Relaxed crystal structures

LaAgAl (Pnma), relaxed in r2SCAN:
{"group": "Pnma", "cell": {"a": 7.851, "b": 4.798, "c": 7.587}, "sites": [["La", "4c", 0.0142, 0.25, 0.6897], ["Ag", "4c", 0.3202, 0.25, 0.4151], ["Al", "4c", 0.1821, 0.25, 0.091]]}

LaAuAl (P-6m2), relaxed in r2SCAN:
{"group": "P-6m2", "cell": {"a": 4.64, "c": 7.764}, "sites": [["La", "1a", 0, 0, 0], ["La", "1b", 0, 0, 0.5], ["Al", "2h", "1/3", "2/3", 0.2242], ["Au", "2i", "2/3", "1/3", 0.2551]]}

YAuAl (P-6m2), relaxed in r2SCAN:
{"group": "P-6m2", "cell": {"a": 4.517, "c": 7.177}, "sites": [["Y", "1a", 0, 0, 0], ["Y", "1b", 0, 0, 0.5], ["Al", "2h", "1/3", "2/3", 0.2247], ["Au", "2i", "2/3", "1/3", 0.2562]]}

LaPtBe (P63/mmc), relaxed in r2SCAN:
{"group": "P6_3/mmc", "cell": {"a": 4.091, "c": 8.491}, "sites": [["La", "2a", 0, 0, 0], ["Pt", "2c", "1/3", "2/3", 0.25], ["Be", "2d", "1/3", "2/3", 0.75]]}

LaPtCu (P-62m), relaxed in r2SCAN:
{"group": "P-62m", "cell": {"a": 7.315, "c": 4.066}, "sites": [["La", "3f", 0.5934, 0, 0], ["Cu", "3g", 0.2234, 0, 0.5], ["Pt", "1a", 0, 0, 0], ["Pt", "2d", "1/3", "2/3", 0.5]]}
